Relaxed structures: P6/mmm ThIr5(0001) on P212121 GeF2(101)

2 cells of ThIr5(0001) on 1 of GeF2(101), with [11-20] along [010]; the film is strained by −0.6% and −3.6% in the plane and +1.2% along its normal. The learned potential PET-MAD placed the film on the substrate, for up to three pairs of terminations. DFT then relaxed up to 6 Å on each side of the interface, with the rest of the substrate held and the rest of the film rigid, and the same atoms of each slab alone.

The strained slab of P6/mmm ThIr5(0001) alone (30 Ir and 6 Th atoms), relaxed in r2SCAN+rVV10:
36
Lattice="5.0903 0 0 0 9.093 0 0 0 24" pbc="T T F"
Ir 5.024 1.939 6.573
Ir 3.185 3.772 6.568
Th 0.552 5.131 6.588
Ir 3.185 6.492 6.569
Ir 5.024 8.326 6.573
Th 2.575 0.585 6.829
Ir 1.447 3.003 8.589
Ir 1.448 7.262 8.585
Ir 3.979 2.694 8.835
Ir 2.999 5.132 8.812
Ir 3.981 7.568 8.838
Ir 0.411 0.586 8.866
Th 0.236 5.131 10.847
Ir 0.36 2.188 10.943
Ir 2.719 3.601 10.942
Ir 2.717 6.663 10.943
Ir 0.364 8.075 10.943
Th 2.87 0.586 10.974
Ir 0.51 0.587 13.14
Ir 3.934 2.612 13.131
Ir 1.389 3.109 13.127
Ir 3.056 5.134 13.14
Ir 1.389 7.159 13.131
Ir 3.935 7.656 13.127
Th 2.824 0.58 15.259
Ir 0.275 2.117 15.324
Ir 2.815 3.594 15.324
Th 0.279 5.127 15.259
Ir 2.821 6.664 15.324
Ir 0.27 8.141 15.324
Ir 0.468 0.585 17.425
Ir 3.014 5.131 17.425
Ir 3.982 2.664 17.463
Ir 1.44 3.045 17.464
Ir 1.437 7.211 17.463
Ir 3.985 7.592 17.464

The interface (40 F, 20 Ge, 30 Ir and 6 Th atoms), relaxed in r2SCAN+rVV10:
96
Lattice="5.0903 0 0 0 9.093 0 0 0 44.8" pbc="T T F"
Ge 0.007 3.523 6.746
F 4.623 0.705 7.004
F 0.476 5.229 7.156
Ge 2.62 6.536 7.628
F 1.384 7.962 7.652
F 1.407 2.872 7.847
F 3.951 3.509 8.341
Ge 0.082 0.146 8.596
F 3.936 7.738 8.558
F 2.955 1.248 9.303
F 2.127 6.017 9.306
Ge 2.575 2.972 9.625
Ge 0.004 5.764 10.736
F 4.619 2.81 10.972
F 0.432 7.471 11.211
Ge 2.527 8.627 11.69
F 1.366 1.017 11.771
F 1.195 5.09 12.053
F 3.74 5.878 12.329
F 3.895 0.846 12.598
Ge 5.051 2.349 12.697
F 3.017 3.438 13.123
F 2.073 8.157 13.433
Ge 2.585 5.166 13.656
Ge 0.04 7.941 14.583
F 4.619 4.95 14.806
F 0.472 0.576 15.117
Ge 2.506 1.665 15.542
F 1.35 3.168 15.641
F 1.195 7.229 15.91
F 3.74 8.017 16.186
F 3.895 2.985 16.455
Ge 5.051 4.488 16.554
F 3.017 5.577 16.979
F 2.073 1.203 17.29
Ge 2.585 7.305 17.513
Ge 0.04 0.987 18.44
F 4.619 7.089 18.663
F 0.472 2.715 18.973
Ge 2.506 3.804 19.399
F 1.35 5.307 19.497
F 1.195 0.275 19.767
F 3.766 1.06 20.088
F 3.877 5.164 20.335
Ge 5.064 6.605 20.402
F 3.031 7.763 20.828
F 2.1 3.309 21.096
Ge 2.516 0.353 21.319
F 0.431 4.888 22.681
Ge 4.978 2.966 23.091
Ge 2.276 5.04 23.264
F 1.692 7.243 23.301
F 0.31 0.246 23.688
F 1.614 3.067 23.781
F 2.858 0.814 24.38
F 4.408 7.015 24.494
F 4.281 3.636 24.685
Ge 0.807 7.985 24.682
F 1.622 5.316 24.985
Ge 2.724 0.938 26.139
Ir 1.571 7.983 26.938
Ir 4.114 3.529 27.021
Ir 4.121 7.184 27.037
Ir 4.893 0.851 27.149
Ir 1.549 2.812 27.143
Ir 2.136 5.388 27.097
Ir 5.041 2.481 29.204
Ir 2.739 3.942 29.19
Ir 2.68 6.959 29.154
Ir 0.006 8.282 29.178
Th 2.567 0.877 29.463
Th 0.125 5.402 29.46
Ir 5.078 0.862 31.354
Ir 1.407 3.046 31.366
Ir 2.525 5.419 31.401
Ir 3.939 7.59 31.442
Ir 1.397 7.777 31.388
Ir 3.944 3.235 31.471
Th 2.603 0.869 33.459
Th 0.058 5.416 33.459
Ir 0.055 2.37 33.64
Ir 2.6 3.926 33.64
Ir 2.6 6.916 33.64
Ir 0.054 8.473 33.64
Ir 4.909 0.875 35.848
Ir 1.478 2.896 35.774
Ir 4.021 3.399 35.77
Ir 2.363 5.422 35.848
Ir 4.023 7.442 35.774
Ir 1.476 7.946 35.77
Th 2.596 0.87 37.767
Th 0.051 5.417 37.767
Ir 0.073 2.634 38.021
Ir 2.621 3.654 38.023
Ir 2.619 7.181 38.021
Ir 0.075 8.2 38.023

The strained slab of P6/mmm ThIr5(0001) alone (30 Ir and 6 Th atoms), relaxed in r2SCAN+rVV10:
36
Lattice="5.0903 0 0 0 9.093 0 0 0 24" pbc="T T F"
Ir 1.493 2.959 6.53
Ir 4.039 3.329 6.532
Ir 4.039 7.505 6.532
Ir 1.493 7.874 6.531
Ir 4.973 0.87 6.598
Ir 2.428 5.417 6.599
Th 2.637 0.87 8.613
Th 0.089 5.416 8.619
Ir 0.113 2.442 8.696
Ir 2.654 3.845 8.696
Ir 2.655 6.989 8.696
Ir 0.112 8.392 8.696
Ir 5.059 0.871 10.822
Ir 2.514 5.417 10.823
Ir 1.452 3.006 10.883
Ir 3.996 3.28 10.881
Ir 3.997 7.553 10.882
Ir 1.451 7.827 10.882
Th 2.645 0.866 12.907
Th 0.1 5.412 12.907
Ir 0.096 2.366 13.088
Ir 2.641 3.923 13.089
Ir 2.641 6.913 13.088
Ir 0.096 8.47 13.089
Ir 1.519 2.892 15.222
Ir 4.062 3.396 15.219
Ir 4.065 7.439 15.222
Ir 1.517 7.942 15.219
Ir 4.95 0.872 15.296
Ir 2.405 5.418 15.296
Th 2.637 0.867 17.215
Th 0.092 5.413 17.215
Ir 0.115 2.631 17.47
Ir 2.662 3.65 17.471
Ir 2.66 7.177 17.47
Ir 0.117 8.197 17.471
